Relaxed structures from a DFT study of SiH4 adsorbed on Ru(0001) precovered with 11.8 Si per nm²

They can include metastable forms and reference structures, such as a clean host or a free molecule. Learned potentials proposed many of the starting structures, and made any amorphous part.

A slab (H4Ru64Si13), relaxed in rev-vdW-DF2 with the first 32 atoms held:
81
Lattice="10.8425 0 0 -5.4212 9.3898 0 0 0 27.5" pbc="T T F"
Ru 0 1.565 6
Ru 2.711 1.565 6
Ru 5.421 1.565 6
Ru 8.132 1.565 6
Ru -1.355 3.912 6
Ru 1.355 3.912 6
Ru 4.066 3.912 6
Ru 6.777 3.912 6
Ru -2.711 6.26 6
Ru 0 6.26 6
Ru 2.711 6.26 6
Ru 5.421 6.26 6
Ru -4.066 8.607 6
Ru -1.355 8.607 6
Ru 1.355 8.607 6
Ru 4.066 8.607 6
Ru 1.355 0.783 8.138
Ru 4.066 0.783 8.138
Ru 6.777 0.783 8.138
Ru 9.487 0.783 8.138
Ru 0 3.13 8.138
Ru 2.711 3.13 8.138
Ru 5.421 3.13 8.138
Ru 8.132 3.13 8.138
Ru -1.355 5.477 8.138
Ru 1.355 5.477 8.138
Ru 4.066 5.477 8.138
Ru 6.777 5.477 8.138
Ru -2.711 7.825 8.138
Ru 0 7.825 8.138
Ru 2.711 7.825 8.138
Ru 5.421 7.825 8.138
Ru 0.006 1.56 10.227
Ru 2.713 1.567 10.218
Ru 5.431 1.557 10.234
Ru 8.125 1.564 10.225
Ru -1.356 3.91 10.24
Ru 6.782 3.904 10.235
Ru -2.706 6.284 10.211
Ru 0.008 6.272 10.242
Ru 2.713 6.267 10.219
Ru 5.415 6.278 10.249
Ru 1.364 3.92 10.259
Ru 4.072 3.916 10.266
Ru -4.088 8.585 10.27
Ru -1.333 8.581 10.273
Ru 1.339 8.595 10.29
Ru 4.089 8.572 10.252
Ru 1.366 0.819 12.347
Ru 4.054 0.797 12.326
Ru 9.471 0.791 12.295
Ru -1.391 5.459 12.33
Ru 6.822 5.462 12.316
Ru 6.771 0.814 12.412
Ru -0.017 3.098 12.351
Ru 2.7 3.113 12.412
Ru 5.44 3.139 12.374
Ru 8.148 3.131 12.422
Ru 1.399 5.461 12.389
Ru 4.054 5.478 12.384
Ru -2.714 7.836 12.391
Ru 2.715 7.807 12.384
Ru -0.007 7.764 12.714
Ru 5.43 7.805 12.833
Si 5.333 1.578 14.304
Si 9.388 2.165 14.308
Si -2.703 4.777 14.312
Si -0.128 5.864 14.331
Si 5.642 5.894 14.334
Si 3.851 8.871 14.332
Si 0.99 2.098 14.409
Si 4.244 3.928 14.406
Si 1.439 8.745 14.362
Si -1.467 8.825 14.35
Si -3.904 8.9 14.392
Si 1.892 4.288 14.517
H -4.053 7.03 17.14
H -1.624 7.023 17.056
Si -2.812 6.659 17.884
H -2.809 5.192 18.147
H -2.768 7.408 19.172

A slab (H4Ru64Si13), relaxed in rev-vdW-DF2 with the first 32 atoms held:
81
Lattice="10.8425 0 0 -5.4212 9.3898 0 0 0 27.5" pbc="T T F"
Ru 0 1.565 6
Ru 2.711 1.565 6
Ru 5.421 1.565 6
Ru 8.132 1.565 6
Ru -1.355 3.912 6
Ru 1.355 3.912 6
Ru 4.066 3.912 6
Ru 6.777 3.912 6
Ru -2.711 6.26 6
Ru 0 6.26 6
Ru 2.711 6.26 6
Ru 5.421 6.26 6
Ru -4.066 8.607 6
Ru -1.355 8.607 6
Ru 1.355 8.607 6
Ru 4.066 8.607 6
Ru 1.355 0.783 8.138
Ru 4.066 0.783 8.138
Ru 6.777 0.783 8.138
Ru 9.487 0.783 8.138
Ru 0 3.13 8.138
Ru 2.711 3.13 8.138
Ru 5.421 3.13 8.138
Ru 8.132 3.13 8.138
Ru -1.355 5.477 8.138
Ru 1.355 5.477 8.138
Ru 4.066 5.477 8.138
Ru 6.777 5.477 8.138
Ru -2.711 7.825 8.138
Ru 0 7.825 8.138
Ru 2.711 7.825 8.138
Ru 5.421 7.825 8.138
Ru 0.004 1.57 10.211
Ru 2.722 1.578 10.235
Ru 5.436 1.557 10.247
Ru 8.122 1.568 10.223
Ru -1.352 3.904 10.241
Ru 1.366 3.901 10.223
Ru 6.777 3.901 10.232
Ru -2.705 6.278 10.21
Ru -0.004 6.273 10.229
Ru 2.722 6.26 10.238
Ru 4.097 8.574 10.247
Ru 4.067 3.918 10.278
Ru 5.398 6.283 10.257
Ru -4.084 8.574 10.25
Ru -1.339 8.589 10.266
Ru 1.351 8.595 10.303
Ru 1.361 0.805 12.297
Ru 4.056 0.787 12.337
Ru 9.483 0.806 12.28
Ru 1.317 5.447 12.312
Ru -1.399 5.464 12.334
Ru 6.81 5.464 12.308
Ru 6.791 0.795 12.43
Ru 0.008 3.092 12.379
Ru 2.678 3.116 12.45
Ru 5.431 3.13 12.4
Ru 8.154 3.132 12.409
Ru -2.709 7.831 12.383
Ru 2.727 7.815 12.444
Ru 4.05 5.467 12.498
Ru -0.018 7.797 12.615
Ru 5.44 7.82 12.881
Si 5.371 1.552 14.304
Si 1.333 2.183 14.325
Si 9.496 2.239 14.305
Si -2.737 4.741 14.305
Si -0.121 5.909 14.312
Si 2.427 6.121 14.32
Si 4.071 3.852 14.411
Si 5.695 5.848 14.372
Si 1.481 8.655 14.436
Si -1.406 8.766 14.369
Si -3.849 8.959 14.353
Si 3.921 9.038 14.369
H 3.949 7.042 16.549
H 6.188 7.751 17.191
Si 4.933 7.106 17.679
H 5.22 5.727 18.162
H 4.346 7.924 18.779

A slab (H4Ru64Si13), relaxed in rev-vdW-DF2 with the first 32 atoms held:
81
Lattice="10.8425 0 0 -5.4212 9.3898 0 0 0 27.5" pbc="T T F"
Ru 0 1.565 6
Ru 2.711 1.565 6
Ru 5.421 1.565 6
Ru 8.132 1.565 6
Ru -1.355 3.912 6
Ru 1.355 3.912 6
Ru 4.066 3.912 6
Ru 6.777 3.912 6
Ru -2.711 6.26 6
Ru 0 6.26 6
Ru 2.711 6.26 6
Ru 5.421 6.26 6
Ru -4.066 8.607 6
Ru -1.355 8.607 6
Ru 1.355 8.607 6
Ru 4.066 8.607 6
Ru 1.355 0.783 8.138
Ru 4.066 0.783 8.138
Ru 6.777 0.783 8.138
Ru 9.487 0.783 8.138
Ru 0 3.13 8.138
Ru 2.711 3.13 8.138
Ru 5.421 3.13 8.138
Ru 8.132 3.13 8.138
Ru -1.355 5.477 8.138
Ru 1.355 5.477 8.138
Ru 4.066 5.477 8.138
Ru 6.777 5.477 8.138
Ru -2.711 7.825 8.138
Ru 0 7.825 8.138
Ru 2.711 7.825 8.138
Ru 5.421 7.825 8.138
Ru 0.003 1.571 10.212
Ru 2.722 1.58 10.236
Ru 5.435 1.557 10.247
Ru 8.122 1.568 10.223
Ru -1.352 3.904 10.241
Ru 1.367 3.902 10.223
Ru 6.777 3.903 10.232
Ru -2.707 6.278 10.211
Ru -0.002 6.272 10.23
Ru 2.721 6.258 10.236
Ru -4.084 8.573 10.25
Ru 4.099 8.576 10.246
Ru 4.066 3.916 10.276
Ru 5.398 6.283 10.259
Ru -1.338 8.588 10.267
Ru 1.348 8.596 10.297
Ru 1.36 0.801 12.295
Ru 4.056 0.788 12.338
Ru 9.483 0.806 12.281
Ru 1.319 5.447 12.317
Ru -1.4 5.464 12.332
Ru 6.808 5.465 12.314
Ru 6.79 0.795 12.429
Ru 0.007 3.093 12.378
Ru 5.432 3.13 12.394
Ru 8.154 3.132 12.411
Ru -2.711 7.832 12.385
Ru 2.726 7.818 12.429
Ru 2.677 3.116 12.463
Ru 4.05 5.468 12.493
Ru -0.018 7.798 12.613
Ru 5.436 7.819 12.882
Si 5.373 1.554 14.304
Si 1.321 2.17 14.32
Si 9.498 2.236 14.306
Si -2.736 4.746 14.306
Si -0.119 5.912 14.309
Si 2.443 6.145 14.321
Si 4.091 3.847 14.407
Si 5.681 5.848 14.383
Si 1.486 8.65 14.433
Si -1.404 8.767 14.37
Si -3.851 8.957 14.357
Si 3.914 9.034 14.372
H 1.403 4.012 16.819
H -0.943 4.157 17.445
Si 0.444 4.54 17.836
H 0.56 6.024 17.907
H 0.77 3.945 19.165

A slab (H4Ru64Si13), relaxed in rev-vdW-DF2 with the first 32 atoms held:
81
Lattice="10.8425 0 0 -5.4212 9.3898 0 0 0 27.5" pbc="T T F"
Ru 0 1.565 6
Ru 2.711 1.565 6
Ru 5.421 1.565 6
Ru 8.132 1.565 6
Ru -1.355 3.912 6
Ru 1.355 3.912 6
Ru 4.066 3.912 6
Ru 6.777 3.912 6
Ru -2.711 6.26 6
Ru 0 6.26 6
Ru 2.711 6.26 6
Ru 5.421 6.26 6
Ru -4.066 8.607 6
Ru -1.355 8.607 6
Ru 1.355 8.607 6
Ru 4.066 8.607 6
Ru 1.355 0.783 8.138
Ru 4.066 0.783 8.138
Ru 6.777 0.783 8.138
Ru 9.487 0.783 8.138
Ru 0 3.13 8.138
Ru 2.711 3.13 8.138
Ru 5.421 3.13 8.138
Ru 8.132 3.13 8.138
Ru -1.355 5.477 8.138
Ru 1.355 5.477 8.138
Ru 4.066 5.477 8.138
Ru 6.777 5.477 8.138
Ru -2.711 7.825 8.138
Ru 0 7.825 8.138
Ru 2.711 7.825 8.138
Ru 5.421 7.825 8.138
Ru 0.005 1.57 10.212
Ru 2.721 1.578 10.236
Ru 5.435 1.557 10.246
Ru 8.122 1.568 10.223
Ru -1.352 3.904 10.241
Ru 1.366 3.901 10.223
Ru 6.777 3.901 10.231
Ru -2.705 6.278 10.21
Ru -0.004 6.273 10.228
Ru 2.722 6.259 10.237
Ru 4.097 8.575 10.247
Ru 4.067 3.918 10.278
Ru 5.398 6.283 10.258
Ru -4.084 8.575 10.251
Ru -1.339 8.589 10.266
Ru 1.35 8.595 10.302
Ru 1.361 0.804 12.301
Ru 4.056 0.787 12.337
Ru 9.483 0.806 12.28
Ru 1.317 5.447 12.312
Ru -1.399 5.464 12.333
Ru 6.809 5.465 12.309
Ru 6.79 0.796 12.427
Ru 0.008 3.092 12.378
Ru 5.432 3.13 12.396
Ru 8.154 3.132 12.409
Ru -2.711 7.832 12.384
Ru 2.727 7.815 12.441
Ru 2.678 3.115 12.452
Ru 4.05 5.467 12.5
Ru -0.018 7.796 12.615
Ru 5.438 7.819 12.882
Si 5.372 1.553 14.304
Si 1.331 2.185 14.326
Si 9.497 2.239 14.306
Si -2.735 4.742 14.305
Si -0.122 5.907 14.312
Si 2.427 6.126 14.318
Si 4.085 3.847 14.408
Si 5.694 5.848 14.376
Si 1.48 8.663 14.432
Si -1.407 8.766 14.367
Si -3.853 8.954 14.36
Si 3.918 9.037 14.369
H 4.299 7.232 16.533
H 3.389 5.323 17.743
Si 3.576 6.8 17.775
H 2.256 7.489 17.829
H 4.401 7.183 18.957

A slab (H4Ru64Si13), relaxed in rev-vdW-DF2 with the first 32 atoms held:
81
Lattice="10.8425 0 0 -5.4212 9.3898 0 0 0 27.5" pbc="T T F"
Ru 0 1.565 6
Ru 2.711 1.565 6
Ru 5.421 1.565 6
Ru 8.132 1.565 6
Ru -1.355 3.912 6
Ru 1.355 3.912 6
Ru 4.066 3.912 6
Ru 6.777 3.912 6
Ru -2.711 6.26 6
Ru 0 6.26 6
Ru 2.711 6.26 6
Ru 5.421 6.26 6
Ru -4.066 8.607 6
Ru -1.355 8.607 6
Ru 1.355 8.607 6
Ru 4.066 8.607 6
Ru 1.355 0.783 8.138
Ru 4.066 0.783 8.138
Ru 6.777 0.783 8.138
Ru 9.487 0.783 8.138
Ru 0 3.13 8.138
Ru 2.711 3.13 8.138
Ru 5.421 3.13 8.138
Ru 8.132 3.13 8.138
Ru -1.355 5.477 8.138
Ru 1.355 5.477 8.138
Ru 4.066 5.477 8.138
Ru 6.777 5.477 8.138
Ru -2.711 7.825 8.138
Ru 0 7.825 8.138
Ru 2.711 7.825 8.138
Ru 5.421 7.825 8.138
Ru 0.003 1.57 10.211
Ru 2.722 1.58 10.235
Ru 5.435 1.556 10.247
Ru 8.123 1.568 10.223
Ru -1.352 3.904 10.24
Ru 1.367 3.902 10.223
Ru 6.777 3.904 10.232
Ru -2.707 6.278 10.211
Ru -0.002 6.273 10.23
Ru 2.721 6.258 10.237
Ru -4.084 8.573 10.249
Ru 4.099 8.576 10.246
Ru 4.066 3.917 10.276
Ru 5.399 6.283 10.26
Ru -1.338 8.588 10.268
Ru 1.348 8.596 10.297
Ru 1.36 0.8 12.293
Ru 4.056 0.788 12.338
Ru 9.482 0.807 12.282
Ru 1.319 5.447 12.318
Ru -1.399 5.464 12.332
Ru 6.808 5.465 12.317
Ru 6.79 0.795 12.428
Ru 0.007 3.093 12.375
Ru 5.432 3.129 12.393
Ru 8.154 3.133 12.41
Ru -2.712 7.833 12.386
Ru 2.726 7.818 12.43
Ru 2.677 3.115 12.463
Ru 4.05 5.468 12.494
Ru -0.018 7.797 12.617
Ru 5.436 7.819 12.881
Si 5.375 1.555 14.304
Si 1.316 2.168 14.315
Si 9.499 2.24 14.307
Si -2.729 4.745 14.308
Si -0.118 5.907 14.312
Si 2.441 6.146 14.322
Si 4.096 3.846 14.403
Si 5.681 5.85 14.386
Si 1.486 8.654 14.432
Si -1.406 8.771 14.37
Si -3.854 8.959 14.358
Si 3.914 9.034 14.372
H 1.2 4.082 16.912
H 2.948 2.516 17.556
Si 2.272 3.797 17.912
H 3.267 4.907 17.901
H 1.662 3.68 19.267
